Relaxed surfaces of Ca2Mn2C2N (C2/m)

Miller indices refer to the conventional cell with roughly a = 10.1 Å, b = 3.4 Å, c = 5.6 Å, beta = 105.4°. A slab's termination, or an adsorbate's site, needn't be the most stable one. Unless it was free, the lattice is the bulk crystal's, which may come from another functional.

A (001) slab (8 C, 8 Ca, 8 Mn and 4 N atoms), relaxed in RPBE:
28
Lattice="3.4773 0 0 0 10.2235 0 0 0 23.8134" pbc="T T F"
Ca 0 4.602 7.57
Ca 1.739 9.714 7.57
C 1.739 2.27 8.048
C 0 7.382 8.048
Mn 0 1.757 8.687
Mn 1.739 6.869 8.687
N 1.739 5.104 9.165
N 0 10.215 9.165
Mn 1.739 3.359 9.697
Mn 0 8.471 9.697
C 0 2.816 10.342
C 1.739 7.928 10.342
Ca 1.739 0.538 10.873
Ca 0 5.65 10.873
Ca 0 3.008 12.941
Ca 1.739 8.12 12.941
C 1.739 0.731 13.471
C 0 5.842 13.471
Mn 0 0.187 14.116
Mn 1.739 5.299 14.116
N 1.739 3.555 14.648
N 0 8.666 14.648
Mn 1.739 1.789 15.126
Mn 0 6.901 15.126
C 0 1.276 15.766
C 1.739 6.388 15.766
Ca 0 4.056 16.243
Ca 1.739 9.168 16.243

A (001) slab with O added as an adsorbate (16 C, 16 Ca, 16 Mn, 8 N and 1 O atoms, net moment 0.3 μB), relaxed in RPBE with the first 28 atoms held:
57
Lattice="6.9546 0 0 0 10.2235 0 0 0 23.8134" pbc="T T F"
Ca 0 4.602 6.32
Ca 3.477 4.602 6.32
Ca 1.739 9.714 6.32
Ca 5.216 9.714 6.32
C 1.739 2.27 6.798
C 5.216 2.27 6.798
C 0 7.382 6.798
C 3.477 7.382 6.798
Mn 0 1.757 7.437
Mn 3.477 1.757 7.437
Mn 1.739 6.869 7.437
Mn 5.216 6.869 7.437
N 1.739 5.104 7.915
N 5.216 5.104 7.915
N 0 10.215 7.915
N 3.477 10.215 7.915
Mn 1.739 3.359 8.447
Mn 5.216 3.359 8.447
Mn 0 8.471 8.447
Mn 3.477 8.471 8.447
C 0 2.816 9.092
C 3.477 2.816 9.092
C 1.739 7.928 9.092
C 5.216 7.928 9.092
Ca 1.739 0.538 9.623
Ca 5.216 0.538 9.623
Ca 0 5.65 9.623
Ca 3.477 5.65 9.623
Ca 0 3.022 11.68
Ca 3.477 3.009 11.699
Ca 1.747 8.124 11.697
Ca 5.208 8.124 11.697
C 1.723 0.713 12.229
C 5.232 0.713 12.229
C 0 5.825 12.217
C 3.477 5.822 12.233
Mn 0 0.162 12.836
Mn 3.477 0.179 12.872
Mn 1.737 5.297 12.864
Mn 5.218 5.297 12.864
N 1.703 3.554 13.407
N 5.251 3.554 13.407
N 0 8.659 13.374
N 3.477 8.665 13.417
Mn 0 6.903 13.847
Mn 1.724 1.785 13.855
Mn 5.231 1.785 13.855
Mn 3.477 6.902 13.876
C 3.477 1.366 14.466
C 1.73 6.398 14.499
C 5.225 6.398 14.499
C 0 1.09 14.682
Ca 3.477 4.036 14.977
Ca 0 4.109 15.009
Ca 1.7 9.163 15.05
Ca 5.255 9.163 15.05
O 0 0.351 15.843

A (001) slab with O added as an adsorbate (16 C, 16 Ca, 16 Mn, 8 N and 1 O atoms, net moment 0.5 μB), relaxed in RPBE with the first 28 atoms held:
57
Lattice="6.9546 0 0 0 10.2235 0 0 0 23.8134" pbc="T T F"
Ca 0 4.602 6.32
Ca 3.477 4.602 6.32
Ca 1.739 9.714 6.32
Ca 5.216 9.714 6.32
C 1.739 2.27 6.798
C 5.216 2.27 6.798
C 0 7.382 6.798
C 3.477 7.382 6.798
Mn 0 1.757 7.437
Mn 3.477 1.757 7.437
Mn 1.739 6.869 7.437
Mn 5.216 6.869 7.437
N 1.739 5.104 7.915
N 5.216 5.104 7.915
N 0 10.215 7.915
N 3.477 10.215 7.915
Mn 1.739 3.359 8.447
Mn 5.216 3.359 8.447
Mn 0 8.471 8.447
Mn 3.477 8.471 8.447
C 0 2.816 9.092
C 3.477 2.816 9.092
C 1.739 7.928 9.092
C 5.216 7.928 9.092
Ca 1.739 0.538 9.623
Ca 5.216 0.538 9.623
Ca 0 5.65 9.623
Ca 3.477 5.65 9.623
Ca 0 3.005 11.679
Ca 3.477 3.007 11.681
Ca 1.738 8.112 11.727
Ca 5.217 8.112 11.727
C 1.754 0.717 12.228
C 5.201 0.717 12.228
C 0 5.816 12.238
C 3.477 5.867 12.201
Mn 1.714 5.31 12.836
Mn 5.24 5.31 12.836
Mn 0 0.184 12.859
Mn 3.477 0.175 12.909
N 0 8.647 13.264
N 1.742 3.566 13.357
N 5.212 3.566 13.357
N 3.477 8.661 13.447
Mn 1.736 1.808 13.849
Mn 5.218 1.808 13.849
Mn 3.477 6.889 13.858
Mn 0 6.995 14.136
C 0 1.333 14.469
C 3.477 1.341 14.487
C 1.797 6.278 14.481
C 5.157 6.278 14.481
Ca 0 4.059 14.964
Ca 3.477 4.063 14.963
Ca 1.675 9.149 15.144
Ca 5.28 9.149 15.144
O 0 8.041 15.873

A (001) slab with CO added as an adsorbate (17 C, 16 Ca, 16 Mn, 8 N and 1 O atoms, net moment 0.8 μB), relaxed in RPBE with the first 28 atoms held:
58
Lattice="6.9546 0 0 0 10.2235 0 0 0 23.8134" pbc="T T F"
Ca 0 4.602 6.32
Ca 3.477 4.602 6.32
Ca 1.739 9.714 6.32
Ca 5.216 9.714 6.32
C 1.739 2.27 6.798
C 5.216 2.27 6.798
C 0 7.382 6.798
C 3.477 7.382 6.798
Mn 0 1.757 7.437
Mn 3.477 1.757 7.437
Mn 1.739 6.869 7.437
Mn 5.216 6.869 7.437
N 1.739 5.104 7.915
N 5.216 5.104 7.915
N 0 10.215 7.915
N 3.477 10.215 7.915
Mn 1.739 3.359 8.447
Mn 5.216 3.359 8.447
Mn 0 8.471 8.447
Mn 3.477 8.471 8.447
C 0 2.816 9.092
C 3.477 2.816 9.092
C 1.739 7.928 9.092
C 5.216 7.928 9.092
Ca 1.739 0.538 9.623
Ca 5.216 0.538 9.623
Ca 0 5.65 9.623
Ca 3.477 5.65 9.623
Ca 3.461 3.008 11.686
Ca 6.935 3.009 11.693
Ca 5.198 8.134 11.693
Ca 1.734 8.152 11.663
C 1.714 0.735 12.226
C 5.194 0.718 12.237
C 3.481 5.848 12.217
C 6.906 5.785 12.245
Mn 1.716 5.284 12.821
Mn 3.445 0.191 12.881
Mn 6.941 0.19 12.883
Mn 5.186 5.306 12.936
N 1.729 3.549 13.389
N 5.19 3.56 13.413
N 3.46 8.678 13.417
N 6.942 8.665 13.355
Mn 0.051 6.918 13.845
Mn 3.416 6.923 13.82
Mn 1.721 1.789 13.885
Mn 5.193 1.802 13.86
C 3.462 1.295 14.513
C 6.929 1.288 14.501
C 1.772 6.409 14.458
C 5.107 6.339 14.637
Ca 3.426 4.034 14.992
Ca 6.951 4.041 14.982
Ca 5.185 9.278 15.049
Ca 1.655 9.099 15.056
C 6.065 6.9 15.51
O 6.095 7.653 16.568

A (001) slab with H added as an adsorbate (16 C, 16 Ca, 1 H, 16 Mn and 8 N atoms, net moment 0.3 μB), relaxed in RPBE with the first 28 atoms held:
57
Lattice="6.9546 0 0 0 10.2235 0 0 0 23.8134" pbc="T T F"
Ca 0 4.602 6.32
Ca 3.477 4.602 6.32
Ca 1.739 9.714 6.32
Ca 5.216 9.714 6.32
C 1.739 2.27 6.798
C 5.216 2.27 6.798
C 0 7.382 6.798
C 3.477 7.382 6.798
Mn 0 1.757 7.437
Mn 3.477 1.757 7.437
Mn 1.739 6.869 7.437
Mn 5.216 6.869 7.437
N 1.739 5.104 7.915
N 5.216 5.104 7.915
N 0 10.215 7.915
N 3.477 10.215 7.915
Mn 1.739 3.359 8.447
Mn 5.216 3.359 8.447
Mn 0 8.471 8.447
Mn 3.477 8.471 8.447
C 0 2.816 9.092
C 3.477 2.816 9.092
C 1.739 7.928 9.092
C 5.216 7.928 9.092
Ca 1.739 0.538 9.623
Ca 5.216 0.538 9.623
Ca 0 5.65 9.623
Ca 3.477 5.65 9.623
Ca 0.015 3.001 11.682
Ca 3.492 2.99 11.673
Ca 1.764 8.147 11.722
Ca 5.221 8.147 11.723
C 1.767 0.686 12.247
C 5.22 0.687 12.247
C 0.016 5.822 12.2
C 3.493 5.859 12.202
Mn 1.763 5.299 12.824
Mn 5.223 5.299 12.824
Mn 0.016 0.177 12.904
Mn 3.493 0.161 12.94
N 1.765 3.558 13.346
N 5.221 3.558 13.346
N 0.016 8.651 13.407
N 3.493 8.658 13.478
Mn 1.763 1.805 13.85
Mn 5.223 1.805 13.85
Mn 0.016 6.883 13.835
Mn 3.493 6.898 13.867
C 0.016 1.368 14.441
C 3.493 1.337 14.512
C 1.752 6.359 14.473
C 5.234 6.359 14.473
Ca 0.016 4.059 14.953
Ca 3.493 4.053 14.965
Ca 1.665 9.136 15.176
Ca 5.321 9.136 15.176
H 0.016 9.07 16.639

A (001) slab with N added as an adsorbate (16 C, 16 Ca, 16 Mn and 9 N atoms, net moment 0.5 μB), relaxed in RPBE with the first 28 atoms held:
57
Lattice="6.9546 0 0 0 10.2235 0 0 0 23.8134" pbc="T T F"
Ca 0 4.602 6.32
Ca 3.477 4.602 6.32
Ca 1.739 9.714 6.32
Ca 5.216 9.714 6.32
C 1.739 2.27 6.798
C 5.216 2.27 6.798
C 0 7.382 6.798
C 3.477 7.382 6.798
Mn 0 1.757 7.437
Mn 3.477 1.757 7.437
Mn 1.739 6.869 7.437
Mn 5.216 6.869 7.437
N 1.739 5.104 7.915
N 5.216 5.104 7.915
N 0 10.215 7.915
N 3.477 10.215 7.915
Mn 1.739 3.359 8.447
Mn 5.216 3.359 8.447
Mn 0 8.471 8.447
Mn 3.477 8.471 8.447
C 0 2.816 9.092
C 3.477 2.816 9.092
C 1.739 7.928 9.092
C 5.216 7.928 9.092
Ca 1.739 0.538 9.623
Ca 5.216 0.538 9.623
Ca 0 5.65 9.623
Ca 3.477 5.65 9.623
Ca 0.002 3.002 11.708
Ca 3.458 2.998 11.698
Ca 1.719 8.125 11.692
Ca 5.22 8.158 11.674
C 5.203 0.719 12.246
C 1.723 0.753 12.237
C 0.008 5.795 12.239
C 3.455 5.833 12.188
Mn 5.202 5.266 12.816
Mn 3.454 0.2 12.886
Mn 6.952 0.193 12.88
Mn 1.743 5.286 12.863
N 5.204 3.542 13.395
N 1.725 3.567 13.446
N 0.002 8.662 13.391
N 3.456 8.675 13.387
Mn 3.516 6.911 13.779
Mn 1.721 1.794 13.913
Mn 5.211 1.791 13.891
Mn 6.886 6.872 13.869
C 3.466 1.287 14.528
C 6.938 1.272 14.534
C 5.146 6.402 14.462
C 1.868 6.345 14.571
Ca 3.494 4.038 14.997
Ca 6.938 4.139 15.039
Ca 1.71 9.042 15.03
Ca 5.202 9.169 14.977
N 1.047 6.451 15.591

A (001) slab with N added as an adsorbate (16 C, 16 Ca, 16 Mn and 9 N atoms), relaxed in RPBE with the first 28 atoms held:
57
Lattice="6.9546 0 0 0 10.2235 0 0 0 23.8134" pbc="T T F"
Ca 0 4.602 6.32
Ca 3.477 4.602 6.32
Ca 1.739 9.714 6.32
Ca 5.216 9.714 6.32
C 1.739 2.27 6.798
C 5.216 2.27 6.798
C 0 7.382 6.798
C 3.477 7.382 6.798
Mn 0 1.757 7.437
Mn 3.477 1.757 7.437
Mn 1.739 6.869 7.437
Mn 5.216 6.869 7.437
N 1.739 5.104 7.915
N 5.216 5.104 7.915
N 0 10.215 7.915
N 3.477 10.215 7.915
Mn 1.739 3.359 8.447
Mn 5.216 3.359 8.447
Mn 0 8.471 8.447
Mn 3.477 8.471 8.447
C 0 2.816 9.092
C 3.477 2.816 9.092
C 1.739 7.928 9.092
C 5.216 7.928 9.092
Ca 1.739 0.538 9.623
Ca 5.216 0.538 9.623
Ca 0 5.65 9.623
Ca 3.477 5.65 9.623
Ca 0 3.021 11.687
Ca 3.477 3.009 11.715
Ca 1.75 8.128 11.692
Ca 5.204 8.128 11.692
C 1.721 0.708 12.245
C 5.234 0.708 12.245
C 0 5.837 12.198
C 3.477 5.821 12.222
Mn 0 0.144 12.817
Mn 1.732 5.302 12.85
Mn 5.223 5.302 12.85
Mn 3.477 0.182 12.884
N 1.696 3.569 13.414
N 5.258 3.569 13.414
N 0 8.653 13.36
N 3.477 8.666 13.42
Mn 0 6.906 13.836
Mn 1.725 1.792 13.873
Mn 5.23 1.792 13.873
Mn 3.477 6.901 13.868
C 3.477 1.374 14.465
C 1.728 6.391 14.499
C 5.227 6.391 14.499
C 0 0.988 14.741
Ca 3.477 4.068 14.972
Ca 0 4.177 15.015
Ca 1.702 9.123 15.067
Ca 5.252 9.123 15.067
N 0 0.425 15.899
